Relaxed crystal structures

Zr5Ge3 (I4/mcm), relaxed in r2SCAN:
{"group": "I4/mcm", "cell": {"a": 10.757, "c": 5.426}, "sites": [["Zr", "4b", 0, 0.5, 0.25], ["Zr", "16k", 0.0803, 0.2154, 0], ["Ge", "4a", 0, 0, 0.25], ["Ge", "8h", 0.1612, 0.6612, 0]]}

Tc5Ge3 (I4/mcm), relaxed in r2SCAN:
{"group": "I4/mcm", "cell": {"a": 9.613, "c": 4.903}, "sites": [["Tc", "4b", 0, 0.5, 0.25], ["Tc", "16k", 0.0748, 0.2269, 0], ["Ge", "4a", 0, 0, 0.25], ["Ge", "8h", 0.1699, 0.6699, 0]]}

U5Ge3 (I4/mcm), relaxed in r2SCAN:
{"group": "I4/mcm", "cell": {"a": 11.714, "c": 5.579}, "sites": [["U", "4b", 0, 0.5, 0.25], ["U", "16k", 0.0834, 0.2152, 0], ["Ge", "4a", 0, 0, 0.25], ["Ge", "8h", 0.1601, 0.6601, 0]]}

U5Ge3 (I4/mcm), no spin, relaxed in r2SCAN:
{"group": "I4/mcm", "cell": {"a": 10.961, "c": 5.534}, "sites": [["U", "4b", 0, 0.5, 0.25], ["U", "16k", 0.0949, 0.2431, 0], ["Ge", "4a", 0, 0, 0.25], ["Ge", "8h", 0.1608, 0.6608, 0]]}

U5Ge3 (I4/mcm), relaxed in PBEsol:
{"group": "I4/mcm", "cell": {"a": 10.832, "c": 5.429}, "sites": [["U", "4b", 0, 0.5, 0.25], ["U", "16k", 0.0918, 0.2421, 0], ["Ge", "4a", 0, 0, 0.25], ["Ge", "8h", 0.1624, 0.6624, 0]]}

W5Ge3 (P4/mmm), relaxed in r2SCAN:
{"group": "P4/mmm", "cell": {"a": 3.201, "c": 12.904}, "sites": [["W", "1a", 0, 0, 0], ["W", "2h", 0.5, 0.5, 0.1207], ["W", "2g", 0, 0, 0.2405], ["Ge", "2h", 0.5, 0.5, 0.3475], ["Ge", "1b", 0, 0, 0.5]]}

W5Ge3 (I-4m2), relaxed in r2SCAN:
{"group": "I-4m2", "cell": {"a": 3.207, "c": 26.384}, "sites": [["W", "2a", 0, 0, 0], ["W", "4e", 0, 0, 0.4413], ["W", "4e", 0, 0, 0.1178], ["Ge", "4e", 0, 0, 0.3313], ["Ge", "2c", 0, 0.5, 0.25]]}

Ta5Ge3 (P4mm), relaxed in r2SCAN:
{"group": "P4mm", "cell": {"a": 3.449, "c": 11.386}, "sites": [["Ge", "1a", 0, 0, 0], ["Ta", "1b", 0.5, 0.5, 0.1105], ["Ta", "1a", 0, 0, 0.2407], ["Ge", "1b", 0.5, 0.5, 0.3665], ["Ta", "1a", 0, 0, 0.4898], ["Ta", "1b", 0.5, 0.5, 0.62], ["Ta", "1a", 0, 0, 0.7582], ["Ge", "1b", 0.5, 0.5, 0.8641]]}

W5Ge3 (P4mm), relaxed in r2SCAN:
{"group": "P4mm", "cell": {"a": 3.254, "c": 11.613}, "sites": [["Ge", "1a", 0, 0, 0], ["W", "1b", 0.5, 0.5, 0.1127], ["W", "1a", 0, 0, 0.2477], ["Ge", "1b", 0.5, 0.5, 0.3675], ["W", "1a", 0, 0, 0.4884], ["W", "1b", 0.5, 0.5, 0.6157], ["W", "1a", 0, 0, 0.7555], ["Ge", "1b", 0.5, 0.5, 0.8637]]}

W5Ge2 (I4/mmm), relaxed in r2SCAN:
{"group": "I4/mmm", "cell": {"a": 3.218, "c": 20.922}, "sites": [["W", "2a", 0, 0, 0], ["W", "4e", 0, 0, 0.4263], ["W", "4e", 0, 0, 0.1503], ["Ge", "4e", 0, 0, 0.2875]]}

Nb5Ge3 (P4mm), relaxed in r2SCAN:
{"group": "P4mm", "cell": {"a": 3.465, "c": 11.382}, "sites": [["Ge", "1a", 0, 0, 0], ["Nb", "1b", 0.5, 0.5, 0.1093], ["Nb", "1a", 0, 0, 0.2403], ["Ge", "1b", 0.5, 0.5, 0.3643], ["Nb", "1a", 0, 0, 0.4874], ["Nb", "1b", 0.5, 0.5, 0.6184], ["Nb", "1a", 0, 0, 0.7568], ["Ge", "1b", 0.5, 0.5, 0.8623]]}

W5Ge3 (P4/nmm), relaxed in r2SCAN:
{"group": "P4/nmm", "origin": 2, "cell": {"a": 3.241, "c": 23.37}, "sites": [["W", "2c", 0.25, 0.25, 0.0337], ["W", "2c", 0.25, 0.25, 0.9002], ["W", "2c", 0.25, 0.25, 0.1658], ["W", "2c", 0.25, 0.25, 0.7657], ["Ge", "2c", 0.25, 0.25, 0.289], ["Ge", "2c", 0.25, 0.25, 0.6463], ["W", "2c", 0.25, 0.25, 0.4118], ["Ge", "2c", 0.25, 0.25, 0.5312]]}
